Relaxed point defects in Sn2Ag4Hg3Se9 (P1)

Each is one defect in a periodic cell, named by the atoms that it adds and removes. Nearby atoms may have rearranged, and its site needn't be the most stable one. Unless it was free, the lattice is the bulk crystal's, which may come from another functional.

One Se vacancy (Ag12Hg9Se26Sn6, charge +2), relaxed in r2SCAN+rVV10:
53
Lattice="-9.1171 6.7141 0.0098 -9.1344 -6.7395 0.0063 3.0341 2.698 12.1334" pbc="T T T"
Sn -6.109 -0.074 0.04
Sn -12.225 -0.063 0.132
Sn -9.093 6.633 0.176
Se -10.615 -4.914 1.032
Se -13.644 1.882 1.014
Se -7.368 1.947 1.022
Ag -11.953 3.972 0.997
Ag -5.837 4.157 1
Ag -8.949 -2.821 1.089
Se -4.602 -0.95 1.9
Se -10.635 -0.906 1.921
Se -7.673 5.735 2.058
Ag -9.448 1.267 2.689
Ag -15.582 1.152 2.81
Ag -3.45 1.176 2.801
Se -4.655 3.425 3.317
Se -7.649 -3.308 3.368
Se -10.733 3.429 3.359
Hg -12.077 -1.465 4.176
Hg -6.035 -1.327 4.235
Hg -9.215 5.379 4.382
Se -13.622 0.702 4.584
Se -7.616 0.781 4.601
Se -1.556 0.832 4.678
Sn -9.1 -4.002 5.336
Sn -12.239 2.728 5.299
Sn -6.111 2.733 5.299
Se -10.51 -2.031 6.182
Se -4.378 -1.956 6.178
Ag -6.365 6.973 6.201
Se -7.513 4.663 6.253
Ag -8.942 0.056 6.681
Ag -3.014 0.347 6.812
Se -10.824 1.803 7.27
Se -7.757 -4.687 7.411
Se -4.864 2.039 7.413
Ag -2.794 3.402 7.919
Ag -5.974 -2.9 8.012
Ag -9.212 3.692 8.025
Se -7.487 -0.785 8.61
Se -10.621 5.876 8.589
Hg -0.671 1.513 9.159
Hg -6.547 1.43 9.508
Hg -12.058 2.135 9.521
Se -7.778 3.591 10.298
Se -1.639 3.663 10.276
Se -4.742 -3.01 10.382
Hg -8.37 -1.471 10.861
Hg -2.432 -1.199 10.932
Se -7.49 7.53 11.127
Se -10.432 0.686 11.165
Se -4.447 0.697 11.25
Hg -6.187 5.348 11.61

One Se vacancy (Ag12Hg9Se26Sn6, charge -2), loosely relaxed in r2SCAN+rVV10:
53
Lattice="-9.1171 6.7141 0.0098 -9.1344 -6.7395 0.0063 3.0341 2.698 12.1334" pbc="T T T"
Sn -6.183 0.012 0.008
Sn -12.237 -0.05 0.104
Se -7.707 1.989 0.455
Se -10.597 -4.816 0.785
Se -13.714 1.916 1.026
Ag -12.002 3.936 1.098
Ag -9.001 -2.713 1.215
Ag -6.053 3.873 1.164
Se -4.632 -0.797 1.895
Se -7.667 5.903 1.961
Se -10.646 -0.786 2.059
Ag -9.309 1.432 2.502
Ag -3.282 1.294 2.685
Ag -15.45 1.187 2.949
Se -10.712 3.482 3.401
Se -4.62 3.457 3.355
Se -7.749 -3.354 3.504
Hg -12.077 -1.312 4.219
Hg -6.093 -1.31 4.16
Hg -9.087 5.515 4.243
Se -7.638 0.856 4.575
Se -1.594 0.851 4.751
Se -13.721 0.711 4.976
Sn -6.071 2.743 5.348
Sn -12.142 2.729 5.409
Sn -9.166 -4.005 5.543
Se -4.504 -2.013 6.164
Se -7.387 4.793 6.187
Se -10.564 -1.971 6.337
Ag -9.058 0.28 6.737
Ag -3.095 0.175 6.863
Ag -5.499 6.418 7.261
Se 1.5 1.841 7.38
Se -4.624 2.22 7.4
Se -10.779 2.085 7.461
Ag -8.976 3.874 8.15
Ag -6.035 -2.965 8.173
Ag -3.384 4.501 8.19
Se -7.541 -0.812 8.598
Se -10.617 5.925 8.702
Hg -12.581 0.599 9.102
Hg -6.478 1.43 9.295
Hg -0.264 1.383 9.441
Hg -5.526 5.347 9.814
Se -13.608 3.184 10.23
Se -1.706 3.52 10.153
Se -7.553 3.592 10.345
Hg -8.883 -1.186 10.797
Hg -2.734 -1.434 10.876
Se -10.705 0.692 11.331
Se -4.501 0.688 11.325
Se -7.434 7.372 11.28
Sn -6.097 9.377 12.115

One Ag vacancy (Ag11Hg9Se27Sn6, charge -1), relaxed in r2SCAN+rVV10:
53
Lattice="-9.1171 6.7141 0.0098 -9.1344 -6.7395 0.0063 3.0341 2.698 12.1334" pbc="T T T"
Sn -12.192 -0.084 0.118
Sn -6.121 -0.077 0.079
Sn -9.137 6.636 0.115
Se -7.531 1.9 0.941
Se -10.589 -4.852 0.95
Se -13.722 1.732 1.074
Ag -12.09 3.84 1.076
Ag -5.987 4.095 1.133
Ag -8.834 -2.808 1.241
Se -10.686 -0.976 1.974
Se -4.619 -0.907 1.964
Se -7.518 6.081 1.977
Ag -9.466 1.182 2.742
Ag -3.341 1.202 2.782
Se -7.52 -3.605 3.383
Se -10.711 3.398 3.366
Se -4.62 3.409 3.366
Hg -9.043 5.413 4.05
Hg -6.21 -1.453 4.179
Hg -12.273 -1.222 4.265
Se -13.777 0.899 4.518
Se -7.623 0.761 4.668
Se -1.545 0.75 4.727
Sn -9.14 -4.016 5.289
Sn -12.18 2.715 5.35
Sn -6.099 2.722 5.331
Se -10.562 -2.039 6.115
Se -4.468 -2.004 6.127
Se -7.512 4.703 6.121
Ag -6.046 6.921 6.606
Ag -9.148 0.143 6.739
Ag -3.074 0.175 6.796
Se -7.781 -4.681 7.367
Se -10.796 2.046 7.396
Se -4.733 2.076 7.4
Ag -5.988 -2.906 8.085
Ag -9.032 3.862 8.103
Ag -2.959 3.874 8.108
Se -4.535 5.981 8.543
Se -7.554 -0.796 8.583
Se -10.633 5.922 8.659
Hg -12.643 1.47 9.341
Hg -0.457 1.468 9.286
Hg -6.549 1.442 9.352
Se -1.583 3.585 10.341
Se -13.771 3.582 10.365
Se -7.668 3.578 10.364
Hg -8.555 -1.242 10.891
Hg -5.497 5.506 10.864
Hg -2.368 -1.271 10.996
Se -10.529 0.688 11.267
Se -4.438 0.674 11.278
Se -7.501 7.409 11.295

One Hg vacancy (Ag12Hg8Se27Sn6, charge -2), loosely relaxed in r2SCAN+rVV10:
53
Lattice="-9.1171 6.7141 0.0098 -9.1344 -6.7395 0.0063 3.0341 2.698 12.1334" pbc="T T T"
Sn -12.198 -0.063 0.062
Sn -6.094 -0.052 0.115
Sn -9.112 6.613 0.15
Se -10.619 -4.891 0.983
Se -13.638 1.86 0.983
Se -7.526 1.904 0.975
Ag -8.966 -2.79 1.139
Ag -5.983 4.172 1.177
Ag -11.839 3.829 1.324
Se -4.547 -0.907 1.953
Se -10.672 -0.844 1.956
Se -7.873 5.721 2.134
Ag -15.598 1.051 2.749
Ag -9.591 1.388 2.774
Ag -3.187 1.073 3.101
Se -4.592 3.283 3.342
Se -7.645 -3.358 3.396
Se -10.55 3.643 3.578
Hg -12.268 -1.361 4.179
Hg -6.077 -1.314 4.208
Se -7.625 0.789 4.636
Se -1.169 0.497 4.665
Se -13.751 0.765 4.748
Sn -9.194 -4.088 5.317
Sn -12.151 2.725 5.28
Sn -6.143 2.794 5.35
Se -7.698 4.708 5.751
Se -10.561 -2.05 6.109
Se -4.46 -2.031 6.162
Ag -2.979 0.206 6.49
Ag -9.161 0.174 6.7
Ag -6.3 6.673 6.734
Se -4.688 2.016 7.336
Se -7.726 -4.643 7.373
Se -10.795 2.094 7.386
Ag -8.948 3.981 7.911
Ag -6.003 -2.828 8.128
Ag -2.977 3.872 8.092
Se -7.601 -0.752 8.605
Se -1.549 -0.76 8.554
Se -4.592 5.942 8.591
Hg -12.635 1.45 9.253
Hg -0.412 1.448 9.266
Hg -6.515 1.487 9.292
Se -7.713 3.602 10.28
Se -1.581 3.567 10.329
Se -13.752 3.55 10.384
Hg -8.552 -1.267 10.922
Hg -2.449 -1.24 10.881
Hg -5.553 5.518 10.929
Se -10.552 0.696 11.291
Se -4.449 0.721 11.285
Se -7.534 7.427 11.316

One Sn vacancy (Ag12Hg9Se27Sn5, charge -4), loosely relaxed in r2SCAN+rVV10:
53
Lattice="-9.1171 6.7141 0.0098 -9.1344 -6.7395 0.0063 3.0341 2.698 12.1334" pbc="T T T"
Sn -12.278 0.018 0.039
Sn -6.089 0.029 0.044
Se -13.71 2.047 0.508
Se -10.48 -4.991 0.788
Se -7.475 2.032 0.786
Ag -9.207 -2.806 1.21
Ag -12.004 3.913 1.212
Ag -5.985 4.275 1.307
Se -7.807 6.061 1.72
Se -4.602 -0.798 1.983
Se -10.711 -0.695 1.955
Ag -15.358 1.244 2.428
Ag -3.112 1.307 2.597
Ag -9.395 1.514 2.559
Se -7.677 -3.372 3.388
Se -4.622 3.317 3.44
Se -10.688 3.578 3.522
Hg -12.213 -1.325 4.147
Hg -8.309 5.406 4.056
Hg -6.132 -1.347 4.15
Se -1.316 0.673 4.558
Se -13.777 0.81 4.622
Se -7.65 0.834 4.609
Sn -9.114 -4.084 5.401
Sn -12.209 2.728 5.352
Sn -6.078 2.68 5.453
Se -10.551 -2.05 6.113
Se -4.537 -2.028 6.202
Ag -3.055 0.189 6.381
Se -7.529 4.597 6.365
Ag -9.144 0.193 6.668
Ag -6.072 6.914 6.793
Se -10.943 1.937 7.43
Se -4.691 1.95 7.452
Se 1.317 2.032 7.486
Ag -2.867 3.744 8.118
Ag -6.102 -2.829 8.268
Ag -9.379 3.844 8.25
Se -1.424 -0.489 8.452
Se -7.678 -0.709 8.622
Se -4.513 5.819 8.638
Hg -12.902 1.41 9.419
Hg -6.283 1.189 9.699
Hg -3.02 -1.734 9.939
Hg 0.066 0.766 10.096
Se -1.47 3.311 10.278
Se -7.672 3.455 10.256
Se -13.987 3.409 10.569
Hg -5.95 5.701 10.835
Hg -8.696 -1.323 10.976
Se -10.594 0.742 11.322
Se -4.402 0.639 11.505
Se -7.209 7.772 11.759

One Sn vacancy (Ag12Hg9Se27Sn5, charge -3, atomic moments summing to 0.7 μB), loosely relaxed in r2SCAN+rVV10:
53
Lattice="-9.1171 6.7141 0.0098 -9.1344 -6.7395 0.0063 3.0341 2.698 12.1334" pbc="T T T"
Sn -12.244 0.033 0.03
Sn -6.093 0.036 0.034
Se -13.69 2.042 0.549
Se -10.45 -5.028 0.78
Se -7.482 2.018 0.826
Ag -9.187 -2.836 1.168
Ag -11.979 3.938 1.177
Ag -6.01 4.268 1.387
Se -7.836 6.073 1.648
Se -10.697 -0.727 1.941
Se -4.581 -0.782 1.962
Ag -15.344 1.175 2.455
Ag -3.029 1.241 2.674
Ag -9.343 1.434 2.659
Se -7.663 -3.398 3.344
Se -4.587 3.289 3.418
Se -10.682 3.536 3.482
Hg -8.343 5.329 3.954
Hg -6.137 -1.358 4.098
Hg -12.213 -1.309 4.138
Se -1.301 0.668 4.569
Se -13.779 0.804 4.631
Se -7.665 0.779 4.721
Sn -12.2 2.73 5.339
Sn -9.098 -4.052 5.38
Sn -6.065 2.657 5.43
Se -10.549 -2.039 6.096
Se -4.512 -1.991 6.149
Se -7.503 4.611 6.277
Ag -3.027 0.233 6.424
Ag -9.132 0.16 6.836
Ag -6.069 6.917 6.81
Se -10.941 1.961 7.43
Se -7.792 -4.677 7.458
Se -4.685 1.97 7.454
Ag -2.858 3.779 8.12
Ag -6.066 -2.754 8.179
Ag -9.299 3.855 8.167
Se -1.467 -0.555 8.458
Se -4.53 5.813 8.651
Se -7.726 -0.779 8.784
Hg -12.974 1.453 9.315
Hg -6.325 1.197 9.636
Hg 0.06 0.792 9.969
Hg -3.02 -1.691 10.111
Se -7.664 3.469 10.237
Se -1.466 3.346 10.287
Se -14.047 3.422 10.519
Hg -5.914 5.682 10.887
Hg -8.888 -1.205 11.196
Se -10.664 0.797 11.345
Se -4.418 0.666 11.474
Se -7.243 7.767 11.667

One interstitial Se atom (Ag12Hg9Se28Sn6, charge -2), relaxed in r2SCAN+rVV10:
55
Lattice="-9.1171 6.7141 0.0098 -9.1344 -6.7395 0.0063 3.0341 2.698 12.1334" pbc="T T T"
Sn -9.178 -6.309 0.05
Sn -12.016 0.125 0.133
Se -10.854 2.457 0.265
Se -7.498 1.826 0.522
Se -10.481 -4.271 0.838
Se -14.244 1.426 0.894
Ag -8.662 -2.291 1.11
Ag -6.265 4.039 1.104
Ag -12.883 3.441 1.836
Se -4.358 -0.733 1.992
Se -7.867 5.968 1.991
Se -10.698 -0.937 2.073
Ag -9.325 1.295 2.417
Ag -3.117 1.535 2.566
Ag -15.818 1.157 3.198
Se -4.75 3.48 3.315
Se -7.68 -3.186 3.452
Se -10.816 3.297 3.592
Hg -5.97 -1.153 4.125
Hg -9.385 5.45 4.19
Hg -12.142 -1.512 4.329
Se -13.603 0.766 4.549
Se -7.693 0.848 4.568
Se -1.639 0.947 4.726
Sn -6.118 2.704 5.333
Sn -9.166 -3.9 5.405
Sn -12.257 2.701 5.585
Se -7.589 4.652 6.087
Se -4.561 -1.983 6.226
Se -10.402 -1.828 6.265
Ag -5.909 6.652 6.492
Ag -2.999 0.05 6.884
Ag -8.989 0.616 6.866
Se -7.648 -4.879 7.189
Se -4.579 2.126 7.302
Se -11.122 1.852 7.667
Ag -9.157 3.554 7.897
Ag -3.067 4.154 8.047
Ag -6.125 -3.073 8.15
Se -7.478 -0.831 8.458
Se -10.26 5.969 8.522
Se -4.732 6.051 8.745
Hg -5.687 0.748 9.46
Hg 0.143 1.368 9.478
Se -7.73 2.587 9.911
Hg -12.722 1.226 10.088
Se -1.43 3.534 10.052
Se -13.679 3.68 10.238
Hg -6.339 4.812 10.241
Hg -8.792 -1.172 10.666
Hg -11.055 5.174 10.739
Se -3.914 0.609 11.378
Se -10.519 0.721 11.549
Se -7.555 7.89 11.635
Sn -2.748 2.801 12.131

One interstitial Se atom (Ag12Hg9Se28Sn6, charge -1, atomic moments summing to 0.7 μB), loosely relaxed in r2SCAN+rVV10:
55
Lattice="-9.1171 6.7141 0.0098 -9.1344 -6.7395 0.0063 3.0341 2.698 12.1334" pbc="T T T"
Sn -5.841 -0.02 0.022
Sn -9.353 -6.532 0.091
Sn -11.924 0.159 0.182
Se -10.34 2.282 0.592
Se -7.221 1.889 0.756
Se -10.573 -4.467 0.939
Ag -8.82 -2.409 1.008
Se -13.862 1.791 0.959
Ag -12.156 3.967 1.161
Ag -6.077 4.217 1.156
Se -7.98 5.823 1.98
Se -10.694 -0.982 2.133
Se -4.489 -0.833 2.059
Ag -9.063 1.105 2.584
Ag -3.303 1.406 2.609
Ag -15.753 1.101 2.771
Se -7.703 -3.301 3.315
Se -4.702 3.484 3.368
Se -10.779 3.27 3.632
Hg -6.077 -1.399 4.245
Hg -12.227 -1.382 4.413
Hg -9.373 5.377 4.362
Se -13.764 0.79 4.562
Se -7.653 0.736 4.747
Se -1.627 0.902 4.657
Sn -9.153 -3.951 5.314
Sn -6.122 2.696 5.325
Sn -12.306 2.684 5.547
Se -10.379 -1.877 6.197
Se -7.519 4.67 6.154
Se -4.578 -2.014 6.295
Ag -5.903 6.739 6.67
Ag -3.043 0.108 6.755
Ag -9.08 0.509 6.964
Se -7.69 -4.81 7.206
Se -4.602 2.13 7.312
Se -11.175 1.833 7.636
Ag -9.207 3.486 7.749
Ag -2.972 4.061 7.992
Ag -6.098 -3.063 8.248
Se -10.393 5.891 8.435
Se -7.562 -0.876 8.559
Se -4.576 6.013 8.76
Hg -0.344 1.514 9.16
Hg -5.902 0.92 9.369
Se -7.792 2.878 9.923
Hg -12.735 1.298 10.033
Se -1.511 3.629 10.153
Hg -6.232 5.016 10.344
Se -13.769 3.655 10.423
Hg -11.15 5.253 10.717
Hg -8.755 -1.099 10.828
Se -7.696 7.798 11.222
Se -4.077 0.609 11.292
Se -10.486 0.855 11.5

One interstitial Ag atom (Ag13Hg9Se27Sn6, charge +1), loosely relaxed in r2SCAN+rVV10:
55
Lattice="-9.1171 6.7141 0.0098 -9.1344 -6.7395 0.0063 3.0341 2.698 12.1334" pbc="T T T"
Sn -6.16 -0.123 0.089
Sn -12.165 -0.035 0.097
Sn -9.173 6.641 0.143
Ag -8.93 -2.787 1.016
Se -7.537 1.836 1.008
Se -13.617 1.868 1.02
Ag -5.873 3.928 0.994
Se -10.602 -4.91 1.138
Ag -11.945 3.974 1.053
Se -10.694 -0.982 1.952
Se -4.655 -0.987 1.956
Se -7.632 5.743 1.953
Ag -15.597 1.158 2.768
Ag -9.511 1.166 2.766
Ag -3.503 1.135 2.867
Se -7.685 -3.325 3.338
Se -10.708 3.41 3.359
Se -4.693 3.388 3.363
Hg -12.234 -1.355 4.18
Hg -6.139 -1.328 4.253
Hg -9.093 5.37 4.257
Se -13.73 0.778 4.672
Se -7.674 0.796 4.693
Se -1.542 0.759 4.68
Sn -9.124 -4.042 5.313
Sn -12.207 2.741 5.309
Sn -6.13 2.736 5.37
Se -10.559 -2.063 6.116
Se -4.461 -1.984 6.161
Se -7.496 4.718 6.229
Ag -9.197 0.245 6.733
Ag -3.065 0.225 6.747
Ag -5.994 6.86 6.792
Se -7.715 -4.684 7.358
Se -4.808 2.004 7.432
Se -10.916 2.09 7.424
Ag -6.027 -2.833 8.092
Ag -2.897 3.617 8.07
Ag -9.07 3.812 8.143
Se -1.492 -0.769 8.572
Se -4.368 5.964 8.642
Se -7.708 -0.814 8.66
Ag -10.728 -0.69 8.879
Hg -0.427 1.478 9.235
Hg -13.022 1.675 9.216
Hg -6.677 1.446 9.363
Se -4.738 -2.979 10.442
Se -1.54 3.542 10.404
Se -7.644 3.632 10.361
Hg -2.303 -1.21 10.92
Hg -5.449 5.506 10.943
Hg -8.425 -1.251 11.085
Se -4.435 0.669 11.17
Se -10.514 0.751 11.22
Se -7.442 7.431 11.202

One interstitial Hg atom (Ag12Hg10Se27Sn6, charge +2), loosely relaxed in r2SCAN+rVV10:
55
Lattice="-9.1171 6.7141 0.0098 -9.1344 -6.7395 0.0063 3.0341 2.698 12.1334" pbc="T T T"
Sn -6.131 -0.172 0.021
Sn -12.049 -0.085 0.081
Sn -9.112 6.579 0.117
Ag -8.907 -2.83 0.94
Se -7.574 1.731 0.945
Se -13.584 1.769 0.989
Ag -11.984 3.941 1.007
Ag -5.939 3.767 1.084
Se -10.535 -5.006 1.172
Se -10.589 -0.99 1.948
Se -4.67 -1.008 1.931
Se -7.576 5.689 1.937
Ag -15.6 1.117 2.771
Ag -9.432 1.131 2.854
Ag -3.453 1.052 2.884
Se -7.664 -3.353 3.281
Se -10.664 3.394 3.286
Se -4.637 3.321 3.37
Hg -12.175 -1.417 4.145
Hg -6.2 -1.304 4.193
Hg -9.064 5.37 4.201
Se -13.676 0.733 4.594
Se -1.526 0.724 4.716
Se -7.674 0.805 4.845
Sn -9.111 -4.05 5.25
Sn -12.214 2.749 5.185
Sn -6.071 2.743 5.392
Se -10.445 -2.005 6.05
Se -4.478 -1.998 6.069
Se -7.467 4.727 6.197
Ag -3.15 0.194 6.736
Ag -6.012 6.899 6.674
Ag -9.247 0.382 6.917
Se -7.726 -4.66 7.318
Se -11.037 2.215 7.425
Se -4.651 2.151 7.445
Ag -6.024 -2.794 8.051
Ag -2.64 3.704 8.068
Ag -9.052 3.793 8.076
Se -10.565 5.95 8.484
Se -7.651 -0.792 8.632
Se -4.452 5.864 8.605
Hg -10.946 -0.275 9.03
Hg -13.566 1.681 8.954
Hg -0.499 1.524 9.144
Hg -6.388 1.383 9.352
Se -7.621 3.532 10.269
Se -4.698 -2.975 10.412
Se -1.453 3.579 10.436
Hg -11.175 5.423 10.858
Hg -5.594 5.499 10.983
Hg -8.076 -1.278 11.079
Se -4.336 0.557 11.131
Se -7.476 7.431 11.164
Se -10.296 0.481 11.503

One interstitial Hg atom (Ag12Hg10Se27Sn6, charge +1, atomic moments summing to 0.7 μB), relaxed in r2SCAN+rVV10:
55
Lattice="-9.1171 6.7141 0.0098 -9.1344 -6.7395 0.0063 3.0341 2.698 12.1334" pbc="T T T"
Sn -6.125 -0.176 0.047
Sn -9.137 6.593 0.131
Sn -12.066 -0.094 0.176
Se -7.568 1.754 0.929
Ag -8.944 -2.842 0.998
Se -13.593 1.83 0.987
Ag -5.93 3.782 1.023
Ag -11.994 3.991 0.996
Se -10.588 -4.96 1.08
Se -7.595 5.683 1.936
Se -4.653 -0.969 1.967
Se -10.518 -0.919 2.025
Ag -15.566 1.087 2.759
Ag -3.462 1.144 2.861
Ag -9.437 1.266 2.876
Se -7.67 -3.394 3.29
Se -10.718 3.469 3.294
Se -4.654 3.401 3.362
Hg -12.139 -1.396 4.16
Hg -6.219 -1.339 4.172
Hg -9.057 5.376 4.226
Se -13.681 0.732 4.603
Se -1.537 0.738 4.672
Se -7.614 0.839 4.772
Sn -12.241 2.769 5.206
Sn -9.13 -4.043 5.269
Sn -6.038 2.767 5.404
Se -10.433 -1.993 6.066
Se -4.561 -2.03 6.096
Se -7.501 4.692 6.222
Ag -6.107 6.937 6.624
Ag -3.146 0.107 6.677
Ag -9.141 0.405 6.831
Se -7.74 -4.633 7.34
Se -11.06 2.145 7.389
Se -4.614 2.104 7.426
Ag -9.083 3.671 8.08
Ag -2.735 3.761 8.079
Ag -5.981 -2.846 8.163
Se -10.553 5.914 8.445
Se -7.484 -0.702 8.586
Se -4.627 5.839 8.556
Hg -10.825 -0.435 8.92
Hg -13.363 1.541 9.142
Hg -0.506 1.485 9.145
Hg -6.28 1.461 9.485
Se -7.687 3.532 10.311
Se -1.47 3.526 10.439
Se -13.747 3.673 10.454
Hg -11.175 5.319 10.792
Hg -5.64 5.436 10.948
Hg -8.172 -1.241 10.968
Se -4.334 0.53 11.204
Se -7.475 7.442 11.163
Se -10.338 0.581 11.444

One interstitial Sn atom (Ag12Hg9Se27Sn7, charge +4), loosely relaxed in r2SCAN+rVV10:
55
Lattice="-9.1171 6.7141 0.0098 -9.1344 -6.7395 0.0063 3.0341 2.698 12.1334" pbc="T T T"
Sn -6.433 -0.043 0.015
Sn -12.198 -0.054 0.235
Sn -17.937 0.026 0.231
Se -10.563 -4.791 0.698
Ag -8.946 -2.395 0.997
Se -7.886 1.813 0.978
Ag -11.584 3.781 1.079
Se -13.5 1.966 1.181
Ag -6.016 3.567 1.364
Se -4.538 -0.712 1.695
Se -10.797 -1.022 2.099
Se -7.526 5.712 2.105
Ag -15.599 1.219 2.757
Ag -3.205 1.381 2.862
Ag -9.755 1.153 2.971
Se -7.697 -3.263 3.217
Se -10.687 3.485 3.517
Se -4.546 3.48 3.501
Se -7.412 0.835 4.323
Hg -8.948 5.296 4.444
Hg -12.203 -1.28 4.542
Hg -6.268 -1.491 4.609
Se -13.767 0.784 4.633
Se -1.428 0.712 4.663
Sn -9.151 -3.967 5.201
Sn -12.21 2.654 5.401
Sn -5.986 2.668 5.428
Se -10.338 -1.937 6.2
Se -4.441 -2.058 6.298
Ag -8.786 0.274 6.428
Se -7.432 4.562 6.391
Ag -3.042 0.206 6.61
Ag -6.155 6.87 6.636
Se -7.582 -4.463 7.237
Se -10.835 1.69 7.319
Se -4.641 2.009 7.488
Ag -3.085 4.052 7.776
Ag -9.218 3.552 8.044
Hg -0.065 0.664 8.212
Ag -5.835 -2.815 8.428
Se -7.479 -0.739 8.504
Se -10.852 5.629 8.567
Se -4.59 6.033 8.58
Hg -12.66 1.509 9.356
Hg -6.51 1.511 9.398
Hg -9.309 -0.405 10.111
Se -7.839 3.545 10.346
Se -1.805 3.584 10.25
Se -13.462 3.693 10.509
Hg -5.486 5.123 10.712
Se -4.39 0.581 11.125
Hg -11.136 5.596 11.076
Se -7.441 7.742 11.196
Se -10.877 0.838 11.592
Sn -0.005 2.865 11.892

One interstitial Sn atom (Ag12Hg9Se27Sn7, charge +2), relaxed in r2SCAN+rVV10:
55
Lattice="-9.1171 6.7141 0.0098 -9.1344 -6.7395 0.0063 3.0341 2.698 12.1334" pbc="T T T"
Sn -6.181 -0.162 0.086
Sn -12.084 -0.049 0.188
Sn -9.151 6.608 0.158
Ag -8.937 -2.832 0.956
Se -13.612 1.845 1.037
Se -7.584 1.796 0.978
Ag -5.906 3.813 1.027
Ag -11.935 3.943 0.99
Se -10.594 -4.943 1.127
Se -4.616 -0.996 1.926
Se -10.553 -0.932 2.028
Se -7.599 5.709 1.961
Ag -15.666 1.165 2.784
Ag -3.521 1.14 2.862
Ag -9.52 1.271 2.891
Se -7.72 -3.298 3.322
Se -4.658 3.411 3.374
Se -10.765 3.473 3.378
Hg -12.246 -1.299 4.099
Hg -6.033 -1.425 4.204
Hg -9.071 5.405 4.225
Se -7.497 0.793 4.576
Se -13.764 0.78 4.653
Se -1.537 0.785 4.655
Sn -9.139 -4.006 5.307
Sn -12.244 2.73 5.307
Sn -6.091 2.779 5.381
Se -10.613 -2.039 6.095
Se -4.507 -2.043 6.228
Se -7.571 4.666 6.243
Ag -9.211 0.308 6.386
Ag -3.105 0.159 6.643
Ag -6.184 6.875 6.657
Se -7.734 -4.602 7.361
Se -4.722 2.031 7.411
Se -10.936 2.074 7.441
Ag -2.799 3.554 8.167
Ag -9.083 3.749 8.218
Ag -6.045 -2.795 8.258
Se -1.465 -0.757 8.479
Se -4.533 5.915 8.528
Se -7.641 -0.648 8.566
Sn -10.666 -0.513 8.83
Hg -0.468 1.507 9.183
Hg -13.37 1.622 9.174
Hg -6.43 1.528 9.444
Se -7.649 3.628 10.405
Se -4.64 -2.983 10.494
Se -1.493 3.545 10.485
Hg -11.153 5.404 10.86
Hg -5.457 5.506 10.937
Hg -8.09 -1.188 11.028
Se -4.379 0.585 11.154
Se -7.432 7.432 11.17
Se -10.363 0.659 11.413

One interstitial Sn atom (Ag12Hg9Se27Sn7, charge +3, atomic moments summing to 0.7 μB), loosely relaxed in r2SCAN+rVV10:
55
Lattice="-9.1171 6.7141 0.0098 -9.1344 -6.7395 0.0063 3.0341 2.698 12.1334" pbc="T T T"
Sn -6.439 -0.036 0.085
Sn -17.916 -0.043 0.191
Sn -12.201 -0.028 0.187
Se -10.453 -4.802 0.65
Ag -8.947 -2.52 1.004
Se -7.851 1.863 1.028
Ag -11.83 4.082 1.06
Se -13.48 1.987 1.155
Ag -5.977 3.655 1.424
Se -4.742 -0.814 1.911
Se -10.788 -1.018 2.043
Se -7.503 5.763 2.138
Ag -3.132 1.219 2.593
Ag -15.532 1.256 2.756
Ag -9.762 1.165 2.904
Se -7.687 -3.256 3.234
Se -10.736 3.49 3.422
Se -4.457 3.316 3.491
Hg -12.231 -1.308 4.42
Se -7.551 0.832 4.444
Hg -9.04 5.308 4.391
Hg -6.217 -1.419 4.52
Se -1.481 0.74 4.646
Se -13.752 0.78 4.675
Sn -9.162 -3.965 5.183
Sn -12.183 2.673 5.371
Sn -6.024 2.665 5.38
Se -10.416 -1.975 6.17
Se -4.425 -2.044 6.252
Se -7.44 4.606 6.296
Ag -8.874 0.196 6.573
Ag -3.02 0.223 6.659
Ag -6.152 6.882 6.696
Se -7.575 -4.427 7.224
Se -10.781 1.823 7.325
Se -4.731 1.971 7.458
Ag -3.01 3.857 7.847
Ag -9.126 3.658 8.094
Hg -0.07 0.76 8.286
Ag -5.756 -2.82 8.402
Se -4.524 5.938 8.517
Se -7.485 -0.821 8.573
Se -10.813 5.682 8.609
Hg -12.671 1.445 9.258
Hg -6.636 1.512 9.335
Hg -9.248 -0.52 10.269
Se -1.92 3.675 10.306
Se -7.758 3.596 10.379
Se -13.395 3.615 10.492
Hg -5.354 5.315 10.79
Hg -2.157 -1.011 11.11
Se -4.436 0.639 11.118
Se -7.247 7.562 11.185
Se -10.861 0.845 11.579
Sn -0.014 2.743 11.906

Se in place of one Ag atom (Ag11Hg9Se28Sn6, charge +3), relaxed in r2SCAN+rVV10:
54
Lattice="-9.1171 6.7141 0.0098 -9.1344 -6.7395 0.0063 3.0341 2.698 12.1334" pbc="T T T"
Sn -6.169 0.041 0.044
Sn -12.182 -0.063 0.136
Sn -9.085 6.672 0.166
Se -7.622 2.02 0.777
Ag -5.918 3.996 0.881
Se -10.606 -4.878 1.032
Se -13.618 1.867 1.024
Ag -12.02 4.019 1.049
Ag -8.935 -2.804 1.15
Se -4.627 -0.814 1.888
Se -10.614 -0.887 1.963
Se -7.594 5.769 2.003
Ag -9.414 1.301 2.661
Ag -3.482 1.317 2.815
Ag -15.438 1.105 2.911
Se -4.816 3.492 3.3
Se -7.594 -3.385 3.382
Se -10.82 3.374 3.363
Hg -11.908 -1.865 4.113
Hg -9.284 5.438 4.078
Hg -5.998 -1.358 4.177
Se -7.588 0.766 4.526
Se -13.527 0.591 4.731
Se -1.6 0.829 4.685
Sn -9.041 -4.099 5.342
Sn -6.149 2.699 5.348
Sn -12.216 2.776 5.419
Se -7.688 4.622 6.125
Se -10.425 -2.105 6.201
Se -4.476 -1.976 6.227
Ag -9.03 0.133 6.545
Ag -3.066 0.258 6.8
Se -5.812 6.703 6.779
Se -10.795 1.877 7.338
Se -4.755 2.122 7.398
Se 1.37 1.968 7.475
Ag -6.132 -2.875 8.088
Ag -9.211 3.764 8.083
Ag -3.054 3.941 8.064
Se -7.587 -0.722 8.521
Se -1.488 -0.77 8.602
Se -4.538 6.171 8.594
Hg -0.795 1.559 9.342
Hg -6.268 1.269 9.523
Hg -12.114 1.838 9.658
Se -7.745 3.406 10.23
Se -4.717 -3.074 10.324
Se -1.666 3.776 10.3
Hg -8.219 -1.497 10.816
Hg -2.466 -1.356 10.893
Hg -6.203 5.452 11.001
Se -10.362 0.624 11.23
Se -7.615 7.645 11.194
Se -4.384 0.673 11.341
